Relaxed point defects in SrLa2O4 (Fd-3m)

Each is one defect in a periodic cell, named by the atoms that it adds and removes. Nearby atoms may have rearranged, and its site needn't be the most stable one. Unless it was free, the lattice is the bulk crystal's, which may come from another functional.

One O vacancy (La16O31Sr8, charge +2), loosely relaxed in r2SCAN:
55
Lattice="0 0 10.3222 0 -10.3222 0 10.3222 0 0" pbc="T T T"
La 5.161 -10.31 0.016
La 0.012 -5.166 0.008
O 7.666 -10.155 0.17
O 5.267 -7.869 0.231
O 2.452 -5.058 0.234
O 0.169 -2.659 0.172
Sr 0.836 -9.489 0.826
Sr 6.449 -3.874 1.27
O 5.271 -10.091 2.457
O 7.592 -7.865 2.459
O 0.233 -5.048 2.451
O 2.455 -2.729 2.457
La 5.363 -7.692 2.63
La 2.634 -4.958 2.631
La 10.268 -2.615 2.597
La 7.705 -0.054 2.591
O 5.001 -5.326 2.729
O 7.872 -2.45 2.723
O 10.125 -0.196 2.722
Sr 9.075 -6.43 3.888
Sr 3.889 -1.253 3.89
O 4.998 -7.59 4.999
O 2.737 -5.326 4.993
O 10.193 -2.42 5.015
O 7.908 -0.13 5.009
La 0.009 -10.32 5.147
La 5.194 -5.129 5.185
La 7.758 -2.568 5.171
O 2.45 -10.089 5.263
O 0.231 -7.877 5.26
O 7.604 -5.007 5.309
O 5.319 -2.719 5.306
La 2.629 -7.691 5.36
Sr 1.283 -3.876 6.45
Sr 6.449 -9.044 6.452
O 2.462 -7.864 7.589
O 5.313 -5.013 7.596
O 7.583 -2.738 7.576
O 0.166 -10.152 7.656
La 10.275 -7.728 7.695
La 7.752 -5.142 7.748
La 5.177 -2.577 7.747
La 2.589 -0.05 7.694
O 7.878 -7.594 7.874
O 10.19 -5.311 7.906
O 2.728 -2.447 7.874
O 5.011 -0.137 7.91
Sr 8.98 -1.347 8.976
Sr 3.893 -6.428 9.071
O 10.121 -7.595 10.118
O 2.732 -0.203 10.115
O 7.911 -5.314 10.185
O 5.011 -2.412 10.187
La 7.699 -7.734 10.272
La 2.591 -2.627 10.271

One O vacancy (La16O31Sr8), relaxed in r2SCAN:
55
Lattice="0 0 10.3222 0 -10.3222 0 10.3222 0 0" pbc="T T T"
La 5.14 -10.315 0.007
La 0.011 -5.186 0.009
O 7.588 -10.184 0.138
O 0.14 -2.734 0.134
O 5.343 -7.882 0.166
O 2.442 -4.984 0.166
Sr 1.171 -9.157 1.165
Sr 6.445 -3.879 1.285
O 5.342 -10.153 2.44
O 7.601 -7.882 2.437
O 0.167 -4.98 2.442
O 2.441 -2.72 2.434
La 5.25 -7.735 2.586
La 2.587 -5.069 2.588
La 10.299 -2.584 2.566
La 7.738 -0.024 2.569
O 5.004 -5.32 2.73
O 7.876 -2.449 2.723
O 10.135 -0.187 2.717
Sr 9.091 -6.46 3.86
Sr 3.861 -1.229 3.859
O 5.004 -7.591 5.003
O 2.733 -5.317 5.001
O 10.181 -2.427 5.01
O 7.898 -0.143 5.009
La 0.012 -10.312 5.136
La 5.175 -5.149 5.17
La 7.748 -2.578 5.162
O 2.444 -10.154 5.34
O 0.17 -7.878 5.339
La 2.588 -7.732 5.252
O 7.606 -5.016 5.307
O 5.309 -2.717 5.304
Sr 6.446 -9.037 6.442
Sr 1.286 -3.877 6.442
O 0.139 -10.184 7.588
O 2.441 -7.887 7.601
O 5.309 -5.015 7.604
O 7.592 -2.733 7.589
La 10.299 -7.754 7.738
La 7.747 -5.16 7.744
La 5.165 -2.579 7.743
La 2.572 -0.026 7.735
O 7.877 -7.599 7.872
O 10.184 -5.313 7.894
O 2.726 -2.451 7.872
O 5.016 -0.145 7.893
Sr 9.022 -1.301 9.019
Sr 3.862 -6.462 9.092
O 10.134 -7.605 10.135
O 2.719 -0.189 10.132
O 7.898 -5.31 10.177
O 5.015 -2.429 10.178
La 7.738 -7.752 10.297
La 2.573 -2.588 10.297

One O vacancy (La16O31Sr8, charge +1, atomic moments summing to 0.2 μB), relaxed in r2SCAN:
55
Lattice="0 0 10.3222 0 -10.3222 0 10.3222 0 0" pbc="T T T"
La 5.137 -10.318 0.004
La 0.01 -5.184 0.006
O 7.588 -10.176 0.147
O 0.147 -2.731 0.141
O 5.302 -7.879 0.192
O 2.447 -5.024 0.193
Sr 1.14 -9.184 1.137
Sr 6.448 -3.878 1.277
O 5.299 -10.128 2.444
O 7.587 -7.875 2.445
O 0.194 -5.021 2.445
O 2.449 -2.733 2.443
La 5.292 -7.718 2.603
La 2.605 -5.026 2.603
La 10.29 -2.598 2.567
La 7.725 -0.035 2.57
O 5.001 -5.323 2.727
O 7.879 -2.447 2.72
O 10.144 -0.179 2.701
Sr 9.066 -6.441 3.879
Sr 3.882 -1.257 3.88
O 5 -7.594 5
O 2.731 -5.322 4.996
O 10.185 -2.426 4.998
O 7.9 -0.139 4.999
La 0.008 -10.316 5.136
La 5.179 -5.146 5.176
La 7.752 -2.574 5.168
O 2.446 -10.128 5.299
O 0.195 -7.877 5.298
La 2.605 -7.717 5.294
O 7.601 -5.012 5.311
O 5.313 -2.723 5.308
Sr 6.447 -9.044 6.443
Sr 1.279 -3.877 6.443
O 0.146 -10.176 7.589
O 2.449 -7.878 7.588
O 5.313 -5.011 7.599
O 7.593 -2.731 7.59
La 10.289 -7.752 7.724
La 7.753 -5.153 7.748
La 5.17 -2.574 7.748
La 2.572 -0.036 7.722
O 7.879 -7.601 7.874
O 10.187 -5.322 7.897
O 2.724 -2.449 7.874
O 5.004 -0.141 7.895
Sr 9.015 -1.306 9.014
Sr 3.884 -6.443 9.064
O 10.144 -7.619 10.143
O 2.702 -0.182 10.139
O 7.902 -5.32 10.18
O 5.003 -2.427 10.183
La 7.726 -7.751 10.287
La 2.572 -2.6 10.286

Zr in place of one La atom (La15O32Sr8Zr, charge +1), relaxed in r2SCAN:
56
Lattice="0 0 10.3222 0 -10.3222 0 10.3222 0 0" pbc="T T T"
O 7.578 -10.18 0.138
O 0.135 -2.74 0.133
O 5.305 -7.857 0.179
O 2.466 -5.017 0.184
Sr 1.317 -9.004 1.317
Sr 6.444 -3.875 1.322
O 7.598 -7.882 2.434
O 2.437 -2.716 2.436
O 5.303 -10.136 2.463
O 0.183 -5.016 2.464
La 5.19 -7.703 2.615
La 2.62 -5.121 2.616
La 10.321 -2.576 2.568
La 7.748 -0.002 2.57
O 7.882 -2.441 2.715
O 10.182 -0.143 2.739
O 2.769 -7.543 2.771
O 5.081 -5.238 3.001
Sr 8.994 -6.447 3.87
Sr 3.874 -1.325 3.872
O 10.136 -2.465 5.012
O 7.856 -0.186 5.012
O 5.078 -7.314 5.078
O 3.003 -5.239 5.08
La 7.699 -2.624 5.123
La 2.614 -7.702 5.19
Zr 5.156 -5.158 5.158
O 7.319 -5.083 5.239
O 5.24 -2.999 5.238
La 10.32 0 5.16
O 2.465 -10.136 5.302
O 0.181 -7.853 5.301
Sr 6.444 -8.997 6.44
Sr 1.321 -3.873 6.443
O 5.239 -5.082 7.318
O 7.545 -2.776 7.543
O 0.135 -10.18 7.581
O 2.436 -7.882 7.599
La 10.319 -7.749 7.745
La 7.701 -5.197 7.697
La 5.124 -2.622 7.698
La 2.57 0 7.742
O 7.881 -7.604 7.877
O 10.139 -5.306 7.853
O 2.716 -2.44 7.879
O 5.014 -0.184 7.85
Sr 3.874 -6.447 8.994
Sr 8.997 -1.32 8.999
O 7.857 -5.304 10.135
O 5.011 -2.467 10.135
O 10.182 -7.581 10.179
O 2.738 -0.141 10.175
La 7.748 -7.746 10.316
La 10.32 -5.16 10.319
La 2.567 -2.573 10.319
La 5.159 -0.002 10.316

Zr in place of one La atom (La15O32Sr8Zr, charge +1), relaxed in HSE06:
56
Lattice="0 0 10.3222 0 -10.3222 0 10.3222 0 0" pbc="T T T"
O 7.571 -10.177 0.141
O 0.14 -2.746 0.138
O 5.306 -7.854 0.187
O 2.465 -5.014 0.184
Sr 1.32 -9.002 1.318
Sr 6.454 -3.865 1.319
O 7.597 -7.887 2.43
O 2.433 -2.72 2.433
O 5.305 -10.13 2.463
O 0.184 -5.014 2.464
La 5.196 -7.702 2.618
La 2.618 -5.124 2.614
La 10.321 -2.575 2.57
La 7.745 0.001 2.572
O 7.885 -2.434 2.717
O 10.176 -0.143 2.742
O 2.781 -7.541 2.778
O 5.081 -5.238 3.001
Sr 8.993 -6.457 3.862
Sr 3.867 -1.319 3.862
O 10.133 -2.464 5.009
O 7.855 -0.186 5.009
O 5.082 -7.319 5.08
O 3.005 -5.239 5.078
La 7.697 -2.619 5.12
La 10.319 -10.32 5.158
La 2.617 -7.703 5.194
Zr 5.157 -5.165 5.156
O 7.316 -5.081 5.237
O 5.235 -3.006 5.235
O 2.465 -10.133 5.304
O 0.185 -7.853 5.304
Sr 6.454 -9.001 6.452
Sr 1.321 -3.865 6.452
O 5.236 -5.082 7.313
O 7.538 -2.783 7.537
O 0.141 -10.178 7.572
O 2.432 -7.885 7.597
La 2.573 -10.319 7.742
La 10.32 -7.748 7.744
La 7.699 -5.2 7.698
La 5.123 -2.619 7.698
O 7.885 -7.603 7.882
O 10.133 -5.309 7.852
O 2.72 -2.433 7.883
O 5.012 -0.187 7.853
Sr 3.865 -6.458 8.996
Sr 8.996 -1.317 8.998
O 7.854 -5.309 10.131
O 5.013 -2.465 10.13
O 10.178 -7.577 10.176
O 2.744 -0.144 10.174
La 7.747 -7.746 10.317
La 10.318 -5.162 10.319
La 2.572 -2.575 10.32
La 5.157 0.001 10.318

Zr in place of one La atom (La15O32Sr8Zr, atomic moments summing to 0.3 μB), loosely relaxed in HSE06:
56
Lattice="0 0 10.3222 0 -10.3222 0 10.3222 0 0" pbc="T T T"
La 7.79 -7.755 0.021
La 2.568 -2.535 0.021
O 7.59 -10.19 0.148
O 0.132 -2.725 0.14
O 5.34 -7.853 0.186
O 2.467 -4.982 0.186
Sr 6.416 -3.91 1.186
Sr 1.318 -9.002 1.318
O 7.615 -7.913 2.45
O 5.306 -10.12 2.476
O 0.199 -5.014 2.48
O 2.411 -2.703 2.45
La 5.203 -7.687 2.602
La 2.631 -5.117 2.602
La 10.291 -2.594 2.57
La 7.731 -0.033 2.577
O 7.873 -2.452 2.721
O 10.173 -0.153 2.741
O 2.777 -7.544 2.764
O 5.076 -5.242 2.953
Sr 8.985 -6.439 3.861
Sr 3.886 -1.334 3.862
O 5.077 -7.343 5.036
O 2.977 -5.243 5.036
O 10.137 -2.466 5.014
O 7.856 -0.188 5.02
Zr 5.169 -5.152 5.126
La 7.689 -2.634 5.131
La 10.319 -0.001 5.147
La 2.625 -7.693 5.187
O 7.313 -5.077 5.24
O 5.245 -3.009 5.24
O 2.467 -10.14 5.287
O 0.178 -7.854 5.289
Sr 6.442 -8.999 6.447
Sr 1.321 -3.881 6.446
O 5.161 -5.155 7.181
O 7.542 -2.776 7.535
O 0.145 -10.178 7.559
O 2.437 -7.884 7.577
La 10.321 -7.733 7.723
La 2.591 0.001 7.721
O 10.123 -5.307 7.847
La 7.624 -5.201 7.786
La 5.115 -2.697 7.791
O 5.017 -0.201 7.841
O 7.872 -7.6 7.891
O 2.717 -2.451 7.893
Sr 3.935 -6.386 9.027
Sr 8.999 -1.317 8.992
O 2.716 -0.106 10.15
O 10.219 -7.602 10.151
O 8.013 -5.369 10.234
O 4.954 -2.31 10.235
La 5.15 -10.289 10.295
La 0.033 -5.166 10.302

One interstitial Ni atom (La16NiO32Sr8, charge +2, atomic moments summing to 1.9 μB), loosely relaxed in r2SCAN:
57
Lattice="0 0 10.3222 0 -10.3222 0 10.3222 0 0" pbc="T T T"
O 4.872 -2.643 0.049
La 5.129 -0.042 0.042
O 5.301 -7.96 0.108
O 7.542 -10.24 0.175
O 10.266 -2.748 0.15
O 2.637 -4.887 0.275
Sr 1.273 -9.044 1.277
Ni 4.09 -3.875 1.283
Sr 6.934 -3.888 1.279
O 2.634 -2.875 2.287
O 5.301 -10.121 2.449
O 7.547 -7.855 2.393
O 10.266 -5.011 2.408
La 5.133 -7.715 2.512
O 4.872 -5.112 2.518
La 7.748 -10.276 2.615
La 10.319 -2.549 2.614
O 2.697 -7.627 2.725
La 2.25 -5.339 2.733
O 10.199 -0.168 2.724
O 7.98 -2.376 2.784
Sr 8.958 -6.511 3.913
Sr 3.903 -1.307 3.857
O 5.034 -7.547 4.94
O 2.697 -5.323 5.019
O 10.197 -2.446 4.992
O 7.907 -0.126 5.035
La 5.127 -5.119 5.121
La 2.631 -7.786 5.195
O 7.541 -4.99 5.249
La 7.75 -2.548 5.208
La 0.026 -0.002 5.174
O 2.471 -10.188 5.287
O 0.187 -7.9 5.29
O 5.305 -2.713 5.361
Sr 6.421 -9.041 6.444
Sr 1.274 -3.882 6.442
O 5.305 -5.053 7.526
O 0.187 -10.186 7.594
O 2.472 -7.892 7.594
O 7.541 -2.766 7.627
La 2.63 -10.292 7.685
La 0.026 -7.765 7.714
La 7.748 -5.207 7.669
O 7.905 -7.63 7.849
La 5.128 -2.65 7.766
O 10.197 -5.322 7.888
O 2.694 -2.438 7.862
O 5.033 -0.223 7.937
Sr 3.903 -6.454 9.028
Sr 8.955 -1.251 8.969
O 7.984 -5.395 10.093
La 2.248 -2.428 10.146
O 10.194 -7.595 10.162
O 2.695 -0.14 10.153
La 7.743 -7.821 10.272
La 10.32 -5.211 10.268

One interstitial Ni atom (La16NiO32Sr8, charge +4, atomic moments summing to 3.7 μB), loosely relaxed in r2SCAN:
57
Lattice="0 0 10.3222 0 -10.3222 0 10.3222 0 0" pbc="T T T"
La 5.123 -0.002 0.036
O 5.28 -7.98 0.101
O 10.188 -2.734 0.143
O 7.506 -10.234 0.183
O 4.923 -2.743 0.161
O 2.777 -4.829 0.311
Sr 1.249 -9.026 1.277
Ni 4.091 -3.865 1.275
Sr 7.048 -3.859 1.276
O 2.772 -2.904 2.241
O 7.507 -7.823 2.376
O 4.925 -4.982 2.394
O 10.189 -4.995 2.406
O 5.278 -10.071 2.452
La 5.125 -7.727 2.517
La 7.741 -10.228 2.62
La 10.277 -2.521 2.619
O 2.675 -7.564 2.7
O 10.193 -0.164 2.724
La 2.103 -5.366 2.772
O 7.993 -2.326 2.811
Sr 8.903 -6.519 3.932
Sr 3.931 -1.251 3.894
O 5.024 -7.509 4.922
O 2.674 -5.277 4.965
O 10.191 -2.424 4.973
O 7.892 -0.104 5.034
La 5.122 -5.106 5.138
La 0.008 -10.294 5.18
La 2.63 -7.778 5.202
O 7.505 -4.96 5.233
La 7.743 -2.52 5.232
O 2.471 -10.164 5.288
O 0.199 -7.872 5.281
O 5.281 -2.692 5.393
Sr 6.409 -9.021 6.443
Sr 1.249 -3.863 6.438
O 5.283 -5.038 7.481
O 0.197 -10.174 7.601
O 2.468 -7.882 7.586
La 7.747 -5.209 7.646
O 7.504 -2.766 7.637
La 2.627 -10.266 7.67
La 0.004 -7.748 7.707
La 5.122 -2.624 7.738
O 7.894 -7.62 7.843
O 10.193 -5.302 7.898
O 2.673 -2.443 7.906
O 5.021 -0.219 7.953
Sr 8.897 -1.212 8.94
Sr 3.934 -6.481 8.978
O 7.99 -5.401 10.067
La 2.102 -2.368 10.103
O 10.191 -7.568 10.158
O 2.673 -0.171 10.175
La 7.742 -7.822 10.253
La 10.27 -5.211 10.252

One interstitial Ni atom (La16NiO32Sr8, charge -2, atomic moments summing to 0.9 μB), loosely relaxed in r2SCAN:
57
Lattice="0 0 10.3222 0 -10.3222 0 10.3222 0 0" pbc="T T T"
La 0.077 -5.203 0.008
Ni 4.096 -4.097 0.009
O 5.415 -8.023 0.094
O 7.649 -10.229 0.172
O 10.294 -2.756 0.175
Sr 1.298 -9.007 1.32
Sr 6.562 -4 1.337
O 7.641 -7.909 2.432
O 0.224 -5.035 2.444
O 5.321 -10.186 2.458
La 5.178 -7.737 2.518
La 2.773 -5.014 2.47
O 2.318 -2.616 2.527
O 2.766 -7.525 2.638
La 10.273 -2.65 2.639
La 7.734 -0.022 2.607
O 10.166 -0.161 2.744
O 7.869 -2.423 2.843
O 5.253 -5.394 2.868
Sr 9.045 -6.428 3.855
Sr 3.892 -1.304 3.889
O 4.999 -7.673 4.98
O 2.763 -5.266 4.966
La 2.567 -7.673 5.057
O 10.128 -2.431 5.079
O 7.897 -0.136 5.058
O 2.438 -10.126 5.236
La 5.208 -5.213 5.163
La 0.022 -0.007 5.166
O 0.137 -7.883 5.259
O 7.676 -4.999 5.346
La 7.673 -2.566 5.266
O 5.269 -2.761 5.36
Sr 1.3 -3.886 6.43
Sr 6.431 -9.051 6.46
O 2.426 -7.862 7.478
O 5.401 -5.233 7.473
O 0.156 -10.164 7.587
La 2.644 -10.268 7.678
La 0.027 -7.739 7.708
O 7.526 -2.769 7.677
La 7.753 -5.182 7.797
O 2.619 -2.315 7.785
O 7.915 -7.644 7.878
O 10.195 -5.326 7.863
La 5.012 -2.771 7.853
O 5.031 -0.224 7.876
Sr 4 -6.555 8.993
Sr 9.001 -1.303 9.003
O 2.761 -10.294 10.147
O 10.232 -7.648 10.147
O 8.018 -5.411 10.218
La 7.802 -7.8 10.316
O 2.41 -5.003 10.314
La 2.354 -2.355 10.32
O 5.015 -2.419 10.319
La 5.206 -0.08 10.311

One interstitial Ni atom (La16NiO32Sr8, charge -4), loosely relaxed in r2SCAN:
57
Lattice="0 0 10.3222 0 -10.3222 0 10.3222 0 0" pbc="T T T"
O 5.381 -7.966 0.001
O 7.605 -10.234 0.141
O 0.028 -2.719 0.133
La 2.805 -2.779 0.198
Sr 6.666 -3.747 1.171
Sr 1.273 -9.09 1.309
Ni 4.494 -4.728 2.158
O 7.63 -7.994 2.284
O 5.245 -10.125 2.402
O 10.151 -4.941 2.372
O 2.137 -2.35 2.406
La 5.158 -7.56 2.451
La 10.235 -2.518 2.528
La 7.635 -10.282 2.625
La 2.304 -5.213 2.654
O 10.075 -0.062 2.733
O 2.642 -7.652 2.754
O 7.855 -2.317 2.822
O 6.263 -5.555 2.982
Sr 8.605 -6.282 3.703
Sr 3.923 -1.45 3.749
O 5.008 -7.548 4.967
La 5.162 -5.034 4.993
La 0.029 -10.267 5.122
O 2.64 -5.34 5.082
O 10.193 -2.397 5.073
O 7.879 -0.067 5.068
La 2.645 -7.762 5.176
La 7.773 -2.521 5.232
O 0.163 -7.889 5.31
O 2.42 -10.191 5.358
O 7.631 -4.875 5.422
O 5.384 -2.574 5.386
Sr 6.364 -9.005 6.425
Sr 1.276 -3.886 6.52
O 0.111 -10.155 7.586
O 2.419 -7.924 7.611
O 5.246 -4.974 7.554
La 0.024 -7.688 7.682
La 7.64 -5.196 7.715
O 7.606 -2.718 7.656
La 5.131 -2.563 7.722
O 7.873 -7.64 7.805
O 10.074 -5.308 7.807
La 2.524 -0.05 7.806
O 2.731 -2.441 7.907
O 4.966 -0.104 7.856
Sr 9.035 -1.27 9.014
Sr 3.923 -6.33 9.186
O 10.194 -7.649 10.136
O 7.857 -5.4 10.07
O 2.139 -4.978 10.066
O 5.165 -2.312 10.056
O 2.729 -0.165 10.197
La 5.129 -10.304 10.314
La 7.775 -7.81 10.252
La 10.239 -5.116 10.269

One interstitial Ni atom (La16NiO32Sr8, charge -3, atomic moments summing to 0.4 μB), loosely relaxed in r2SCAN:
57
Lattice="0 0 10.3222 0 -10.3222 0 10.3222 0 0" pbc="T T T"
O 5.351 -7.937 0.03
O 7.595 -10.226 0.136
O 0.064 -2.704 0.125
La 2.787 -2.776 0.196
Sr 6.688 -3.724 1.143
Sr 1.266 -9.068 1.29
Ni 4.528 -4.754 2.178
O 7.61 -7.998 2.306
O 5.243 -10.117 2.414
O 10.207 -4.948 2.375
O 2.169 -2.442 2.444
La 5.155 -7.584 2.461
La 10.239 -2.506 2.523
La 7.646 -10.292 2.611
O 2.654 -7.642 2.745
La 2.302 -5.232 2.661
O 10.09 -0.069 2.719
O 7.856 -2.335 2.8
O 6.265 -5.54 2.965
Sr 8.596 -6.252 3.676
Sr 3.897 -1.411 3.774
O 5.012 -7.548 4.962
La 5.156 -5.045 5.013
La 0.023 -10.27 5.121
O 2.654 -5.32 5.064
O 10.175 -2.398 5.052
O 7.875 -0.078 5.057
La 2.628 -7.761 5.189
La 7.761 -2.527 5.211
O 2.435 -10.193 5.334
O 0.182 -7.9 5.318
O 7.61 -4.887 5.423
O 5.355 -2.609 5.362
Sr 6.378 -8.999 6.427
Sr 1.267 -3.87 6.497
O 5.244 -4.984 7.543
O 0.118 -10.153 7.582
O 2.436 -7.912 7.619
O 7.593 -2.707 7.642
La 0.025 -7.691 7.685
La 7.645 -5.183 7.718
La 5.123 -2.561 7.72
O 7.877 -7.629 7.823
O 10.088 -5.295 7.818
La 2.527 -0.051 7.794
O 2.72 -2.451 7.927
O 4.97 -0.109 7.857
Sr 9.035 -1.266 9.008
Sr 3.897 -6.347 9.15
O 10.172 -7.63 10.138
O 7.859 -5.383 10.083
O 5.14 -2.315 10.066
O 2.17 -5.019 10.175
O 2.721 -0.18 10.196
La 5.126 -10.291 10.31
La 7.755 -7.796 10.269
La 10.243 -5.102 10.256

One interstitial Ni atom (La16NiO32Sr8, charge -1, atomic moments summing to 0.5 μB), loosely relaxed in r2SCAN:
57
Lattice="0 0 10.3222 0 -10.3222 0 10.3222 0 0" pbc="T T T"
La 7.792 -7.792 0.002
O 2.465 -5.012 0.014
Ni 4.135 -4.127 0.005
O 5.002 -2.448 0
La 2.348 -2.344 0.004
La 5.196 -0.078 0.012
O 5.391 -8.033 0.106
O 7.635 -10.222 0.174
O 10.313 -2.735 0.192
Sr 1.296 -8.998 1.31
Sr 6.603 -4.005 1.328
O 7.627 -7.894 2.44
O 0.22 -5.036 2.424
O 5.319 -10.172 2.46
La 5.176 -7.728 2.514
La 2.717 -5.058 2.493
O 2.355 -2.642 2.464
La 10.276 -2.635 2.646
La 7.745 -0.018 2.605
O 2.757 -7.535 2.665
O 10.177 -0.161 2.742
O 5.14 -5.326 2.815
O 7.882 -2.425 2.826
Sr 9.058 -6.434 3.865
Sr 3.894 -1.308 3.874
O 2.748 -5.267 4.935
O 5.012 -7.647 4.975
O 7.893 -0.143 5.049
La 2.575 -7.691 5.08
O 10.155 -2.448 5.071
O 2.447 -10.148 5.248
La 5.205 -5.203 5.154
La 7.707 -2.573 5.24
La 0.016 -0.017 5.164
O 0.145 -7.893 5.269
O 7.65 -5.013 5.345
O 5.281 -2.743 5.383
Sr 1.307 -3.894 6.449
Sr 6.439 -9.052 6.458
O 2.43 -7.889 7.493
O 5.332 -5.15 7.484
O 0.162 -10.172 7.585
La 2.635 -10.287 7.674
La 0.022 -7.743 7.71
O 7.531 -2.752 7.654
La 7.73 -5.171 7.803
La 5.061 -2.728 7.834
O 7.899 -7.624 7.884
O 10.177 -5.32 7.861
O 2.647 -2.368 7.867
O 5.039 -0.222 7.893
Sr 4.006 -6.595 8.982
Sr 9 -1.297 9.011
O 2.739 -10.31 10.128
O 10.222 -7.635 10.146
O 8.044 -5.393 10.214
La 0.085 -5.197 10.303

One interstitial Ni atom (La16NiO32Sr8, charge +1, atomic moments summing to 1 μB), loosely relaxed in r2SCAN:
57
Lattice="0 0 10.3222 0 -10.3222 0 10.3222 0 0" pbc="T T T"
O 2.626 -5.127 0.038
Ni 4.108 -4.123 0.036
La 2.223 -2.218 0.027
La 5.206 -0.062 0.009
O 5.369 -8.017 0.115
O 7.588 -10.218 0.162
O 0.004 -2.718 0.162
Sr 1.28 -8.951 1.342
Sr 6.727 -3.987 1.431
O 5.316 -10.197 2.417
O 7.609 -7.886 2.427
O 0.186 -5.028 2.407
O 2.37 -2.654 2.396
La 5.168 -7.757 2.548
La 7.76 -10.318 2.606
La 2.631 -5.077 2.598
O 2.746 -7.509 2.695
O 5.076 -5.322 2.725
La 10.282 -2.628 2.68
O 10.187 -0.174 2.726
O 7.907 -2.42 2.818
Sr 9.051 -6.457 3.876
Sr 3.886 -1.305 3.851
O 5.008 -7.62 4.992
O 2.75 -5.268 4.971
O 7.904 -0.143 5.035
La 2.561 -7.715 5.098
La 5.212 -5.204 5.144
O 10.173 -2.449 5.068
La 7.726 -2.562 5.228
La 0.014 -0.008 5.162
O 2.452 -10.168 5.261
O 0.144 -7.898 5.284
O 7.626 -5.006 5.313
O 5.279 -2.744 5.35
Sr 6.455 -9.046 6.441
Sr 1.313 -3.879 6.478
O 2.428 -7.912 7.506
O 5.34 -5.079 7.549
O 0.174 -10.185 7.596
O 7.522 -2.752 7.625
La 2.627 -10.292 7.651
La 0.007 -7.758 7.714
La 5.093 -2.652 7.728
La 7.765 -5.175 7.757
O 7.895 -7.615 7.887
O 10.203 -5.316 7.895
O 5.031 -0.199 7.907
O 2.665 -2.392 7.975
Sr 3.99 -6.673 8.887
Sr 8.955 -1.281 8.98
O 10.215 -7.59 10.161
O 8.021 -5.37 10.194
O 2.722 -0.004 10.168
La 7.789 -7.789 10.316
La 0.065 -5.207 10.3
O 5.104 -2.645 10.253

One interstitial Ni atom (La16NiO32Sr8, charge +3, atomic moments summing to 2.8 μB), loosely relaxed in r2SCAN:
57
Lattice="0 0 10.3222 0 -10.3222 0 10.3222 0 0" pbc="T T T"
O 5.297 -7.995 0.1
O 4.929 -2.738 0.141
O 10.208 -2.745 0.148
La 5.136 -0.05 0.058
O 7.53 -10.24 0.186
O 2.738 -4.877 0.285
Ni 4.065 -3.924 1.237
Sr 1.266 -9.033 1.285
Sr 6.995 -3.877 1.286
O 2.722 -2.925 2.238
O 7.528 -7.844 2.378
O 4.929 -5.02 2.424
O 10.207 -5.013 2.414
O 5.287 -10.089 2.457
La 5.132 -7.708 2.5
La 7.74 -10.253 2.627
La 10.285 -2.537 2.625
O 2.687 -7.575 2.708
O 10.203 -0.177 2.719
La 2.134 -5.356 2.79
O 7.991 -2.348 2.813
Sr 8.917 -6.535 3.934
Sr 3.929 -1.303 3.859
O 5.045 -7.52 4.92
O 2.688 -5.304 5
O 10.201 -2.442 4.986
O 7.915 -0.114 5.046
La 5.137 -5.103 5.113
La 0.029 -10.311 5.171
La 2.657 -7.801 5.192
O 7.53 -4.977 5.245
La 7.738 -2.534 5.231
O 2.49 -10.194 5.291
O 0.217 -7.886 5.284
O 5.287 -2.705 5.395
Sr 6.411 -9.044 6.44
Sr 1.266 -3.876 6.451
O 5.295 -5.061 7.492
O 0.216 -10.198 7.596
O 2.486 -7.902 7.582
O 7.529 -2.782 7.64
La 2.656 -10.292 7.683
La 0.028 -7.772 7.711
La 7.745 -5.225 7.659
O 7.912 -7.644 7.838
La 5.133 -2.662 7.774
O 10.205 -5.323 7.897
O 2.687 -2.455 7.91
O 5.045 -0.242 7.964
Sr 8.917 -1.227 8.95
Sr 3.937 -6.491 8.995
O 8 -5.407 10.077
La 2.134 -2.371 10.131
O 10.205 -7.584 10.162
O 2.687 -0.162 10.177
La 7.747 -7.825 10.256
La 10.296 -5.222 10.259
